Relaxed surfaces of GdO2 (C2/m)

Miller indices refer to the conventional cell with roughly a = 6.5 Å, b = 3.8 Å, c = 6.2 Å, beta = 100.5°. A slab's termination, or an adsorbate's site, needn't be the most stable one. Unless it was free, the lattice is the bulk crystal's, which may come from another functional.

A (11-1) slab (8 Gd and 16 O atoms), relaxed in r2SCAN+rVV10:
24
Lattice="3.8137 0 0 1.0787 6.8956 0 0 0 26.2748" pbc="T T F"
O 1.523 3.932 7.82
O 3.284 0.297 8.028
Gd 3.431 4.934 8.485
Gd 1.534 1.903 8.753
O 1.521 6.652 9.027
O 3.424 2.821 9.55
O 3.304 5.403 10.707
O 1.31 1.678 11.16
Gd 1.389 6.387 11.49
Gd 3.332 3.32 11.752
O 2.35 1.126 12.062
O 1.411 4.294 12.528
O 1.328 6.836 13.746
O 3.124 3.107 14.213
Gd 2.142 0.914 14.522
Gd 1.35 4.743 14.784
O 4.164 2.555 15.115
O 3.249 5.726 15.568
O 2.05 1.413 16.725
O 1.217 4.478 17.248
Gd 3.94 2.331 17.522
Gd 3.121 6.195 17.79
O 2.19 3.937 18.247
O 0.137 0.302 18.455

A (201) slab (8 Gd and 16 O atoms), relaxed in r2SCAN+rVV10:
24
Lattice="3.8951 0 0 1.9475 7.5032 0 0 0 25.4396" pbc="T T F"
O 1.948 7.223 7.828
O 1.948 4.578 8.4
Gd 3.895 6.175 8.35
O 1.948 3.138 8.795
Gd 3.895 1.576 9.038
O 1.948 0.571 9.631
O 3.895 5.381 10.446
Gd 1.948 4.318 10.952
O 3.895 2.778 11.12
O 3.895 1.359 11.565
Gd 3.895 7.288 11.757
O 1.948 6.261 12.302
O 1.948 3.564 13.138
Gd 3.895 2.538 13.682
O 1.948 0.963 13.876
O 3.895 7.047 14.32
Gd 1.948 5.507 14.487
O 3.895 4.444 14.994
O 3.895 1.752 15.809
Gd 1.948 0.746 16.402
O 1.948 6.688 16.646
O 1.948 5.248 17.041
Gd 3.895 3.651 17.089
O 1.948 2.603 17.612

A (001) slab (6 Gd and 12 O atoms), relaxed in r2SCAN+rVV10:
18
Lattice="3.8951 0 0 1.9475 3.2789 0 0 0 32.3563" pbc="T T F"
O 1.948 1.522 7.695
Gd 3.895 2.585 8.236
O 3.895 0.266 9.499
O 3.895 1.492 10.342
Gd 1.948 2.393 11.607
O 1.948 0.195 12.156
O 1.948 2.418 13.942
Gd 1.948 0.211 14.491
O 3.895 1.139 15.735
O 3.895 2.331 16.621
Gd 1.948 3.259 17.865
O 1.948 1.052 18.414
O 1.948 3.276 20.201
Gd 1.948 1.077 20.749
O 3.895 1.978 22.015
O 3.895 3.204 22.857
Gd 3.895 0.885 24.12
O 1.948 1.948 24.661

A (31-1) slab (12 Gd and 24 O atoms, net moment 2 μB), relaxed in r2SCAN+rVV10 with the first 15 atoms held:
36
Lattice="6.6998 0 0 2.8785 6.3582 0 0 0 26.5433" pbc="T T F"
Gd 1.045 0.555 11.44
O 6.078 5.667 11.354
O 5.522 1.099 11.521
O 7.734 2.847 11.88
Gd 5.511 3.39 11.962
O 3.357 4.637 12.047
O 2.775 5.322 13.229
Gd 4.442 0.211 13.315
O 2.219 0.754 13.396
O 4.431 2.502 13.755
Gd 2.208 3.045 13.836
O 6.754 4.292 13.922
O 6.171 4.977 15.104
Gd 4.017 6.224 15.189
O 5.615 0.409 15.271
O 4.702 5.678 7.107
O 5.352 1.758 7.814
Gd 0.784 1.104 7.961
O 7.598 3.389 8.217
Gd 5.513 3.909 8.257
O 2.799 6.008 9.412
Gd 4.416 0.875 9.608
O 2.199 1.421 9.667
O 4.349 3.206 10.009
Gd 2.125 3.772 10.057
O 6.642 4.999 10.142
O 1.117 2.181 15.61
Gd 5.595 2.684 15.72
O 3.427 3.895 15.774
O 2.729 4.625 16.85
O 2.37 0.179 17.036
Gd 7.354 5.957 17.02
Gd 2.417 2.373 17.415
O 4.54 1.784 17.451
O 6.913 3.611 17.879
O 7.751 4.18 18.757

A (023) slab (16 Gd and 32 O atoms), relaxed in r2SCAN+rVV10:
48
Lattice="6.5578 0 0 2.4113 8.5581 0 0 0 27.3092" pbc="T T F"
Gd 2.04 1.114 7.933
O 4.136 1.766 8.093
O 5.31 7.827 8.501
O 2.924 5.566 9.011
Gd 7.326 8.5 9.204
O 0.568 0.298 9.435
O 1.892 2.713 9.362
O 1.838 6.15 9.526
Gd 3.959 3.323 9.734
O 6.223 4.254 10.446
Gd 4.268 7.188 10.467
O 4.957 1.61 10.761
O 6.429 7.549 11.019
Gd 0.629 2.023 11.05
O 5.076 4.932 11.117
Gd 7.432 5.764 11.941
O 3.049 2.927 11.97
O 1.735 0.288 12.084
O 3.082 6.206 12.291
O 1.821 3.557 12.506
Gd 3.931 0.68 12.574
O 6.272 1.572 13.338
Gd 4.168 4.504 13.409
O 7.429 7.492 13.589
O 6.363 4.888 13.72
Gd 3.065 7.875 13.9
O 5.108 2.25 13.971
Gd 0.891 3.141 14.734
O 3.002 0.264 14.803
O 4.151 6.174 15.017
O 3.088 3.534 15.224
O 1.773 0.894 15.339
Gd 6.359 6.615 15.368
O 2.158 7.448 16.191
Gd 4.193 1.799 16.258
O 7.363 4.831 16.289
O 6.424 2.211 16.548
Gd 2.966 5.192 16.842
O 7.568 8.125 16.863
Gd 0.863 0.498 17.574
O 5.397 6.229 17.785
O 2.931 1.108 17.947
O 4.255 3.524 17.874
Gd 6.467 3.879 18.105
O 4.312 6.813 18.301
O 1.924 4.552 18.807
O 0.687 2.055 19.216
Gd 2.784 2.707 19.376

A (100) slab (16 Gd and 32 O atoms), relaxed in r2SCAN+rVV10 with the first 18 atoms held:
48
Lattice="6.3133 0 0 0 7.7902 0 0 0 28.3712" pbc="T T F"
Gd 0.978 1.948 12.377
Gd 0.978 5.843 12.377
O 3.292 1.948 12.676
O 3.292 5.843 12.676
O 5.934 0 13.129
O 5.934 3.895 13.129
O 4.891 0 14.186
O 4.891 3.895 14.186
O 1.219 1.948 14.638
O 1.219 5.843 14.638
Gd 3.533 1.948 14.937
Gd 3.533 5.843 14.937
Gd 0.528 0 15.625
Gd 0.528 3.895 15.625
O 2.842 0 15.924
O 2.842 3.895 15.924
O 5.483 1.948 16.376
O 5.483 5.843 16.376
O 5.599 0 7.849
O 2.199 1.938 8.195
O 2.199 5.852 8.195
Gd 4.388 1.721 8.598
Gd 4.388 6.069 8.598
Gd 1.281 0 9.015
Gd 1.656 3.895 9.124
O 3.901 3.895 9.384
O 3.567 0 9.626
O 0.094 2.071 9.85
O 0.094 5.72 9.85
O 5.337 1.94 10.882
O 5.337 5.851 10.882
O 1.573 0 11.423
O 1.75 3.895 11.38
Gd 4.026 3.895 11.669
Gd 3.934 0 11.785
O 4.435 1.964 17.43
O 4.435 5.826 17.43
O 0.7 0 17.833
O 0.719 3.895 17.861
Gd 3.088 0 18.224
Gd 3.018 3.895 18.259
Gd 0.102 1.928 18.786
Gd 0.102 5.862 18.786
O 2.275 1.915 19.054
O 2.275 5.876 19.054
O 5.205 0 19.534
O 5.126 3.895 19.749
O 4.057 3.895 20.555

A (401) slab (14 Gd and 28 O atoms), relaxed in r2SCAN+rVV10:
42
Lattice="3.8951 0 0 1.9475 13.4745 0 0 0 26.1492" pbc="T T F"
O 3.895 0.672 7.835
O 1.948 4.043 8.202
Gd 3.895 13.217 8.539
Gd 3.895 2.736 8.651
O 1.948 11.684 8.9
O 3.895 6.807 9.296
O 1.948 1.864 9.449
O 1.948 10.358 9.581
Gd 1.948 5.867 9.946
Gd 3.895 8.86 10.126
O 3.895 4.335 10.446
O 3.895 12.883 10.752
O 1.948 8.021 10.904
O 3.895 3.037 11.167
Gd 1.948 11.938 11.457
Gd 1.948 1.541 11.685
O 3.895 10.457 11.932
O 1.948 5.521 12.232
O 3.895 0.636 12.406
O 3.895 9.154 12.649
Gd 3.895 4.63 13.011
Gd 1.948 7.651 13.139
O 1.948 3.127 13.5
O 1.948 11.646 13.744
O 3.895 6.759 13.917
O 1.948 1.824 14.218
Gd 3.895 10.74 14.465
Gd 3.895 0.343 14.693
O 1.948 9.245 14.983
O 3.895 4.26 15.245
O 3.895 12.873 15.398
O 1.948 7.946 15.703
Gd 1.948 3.421 16.023
Gd 3.895 6.414 16.203
O 3.895 1.923 16.568
O 3.895 10.417 16.7
O 1.948 5.475 16.853
O 3.895 0.597 17.249
Gd 1.948 9.544 17.498
Gd 3.895 12.538 17.611
O 3.895 8.237 17.947
O 1.948 11.609 18.314

A (42-3) slab (20 Gd and 40 O atoms), relaxed in r2SCAN+rVV10:
60
Lattice="6.9795 0 0 -0.0919 10.1825 0 0 0 26.7043" pbc="T T F"
O 2.358 5.676 7.551
O 6.351 4.661 7.765
Gd 0.186 6.63 7.982
O 3.038 2.593 8.721
Gd 4.314 4.826 8.77
O 6.905 1.216 8.917
O 5.177 6.838 8.892
Gd 0.662 3.325 9.043
O 1.916 5.433 8.954
O 0.57 7.886 9.814
Gd 4.897 1.261 9.943
O 3.464 9.412 9.89
O 2.589 2.035 10.036
O 5.537 3.41 10.101
Gd 1.156 10.093 10.138
Gd 5.361 7.851 10.863
O 4.041 5.735 11.032
O 1.051 4.267 11.12
O 3.094 8.637 11.107
Gd 1.75 6.483 11.202
O 6.054 10 11.188
Gd 5.981 4.267 12.143
O 1.643 0.713 12.201
O 4.659 2.146 12.182
O 6.63 6.478 12.207
O 3.653 4.984 12.253
Gd 2.34 2.881 12.384
Gd 6.538 0.662 13.27
O 2.154 7.291 13.271
O 5.129 8.741 13.305
O 4.247 1.397 13.4
O 0.243 2.847 13.434
Gd 2.838 9.476 13.435
Gd 0.056 7.257 14.32
O 2.746 3.66 14.498
O 5.723 5.154 14.452
O 4.717 7.991 14.523
O 0.753 9.425 14.504
Gd 3.395 5.871 14.562
O 3.322 0.138 15.517
Gd 0.647 3.655 15.503
O 6.283 1.501 15.599
O 1.345 5.871 15.585
O 5.335 4.402 15.674
Gd 4.015 2.287 15.842
Gd 1.24 0.045 16.567
O 3.838 6.728 16.605
O 6.788 8.103 16.67
O 5.912 0.726 16.816
Gd 4.479 8.877 16.761
O 1.826 2.252 16.892
Gd 1.735 6.813 17.662
O 4.199 3.3 17.814
O 0.481 4.706 17.751
O 2.471 8.922 17.788
Gd 5.062 5.312 17.935
O 6.338 7.545 17.985
Gd 2.211 3.508 18.723
O 3.026 5.477 18.941
O 0.038 4.463 19.155
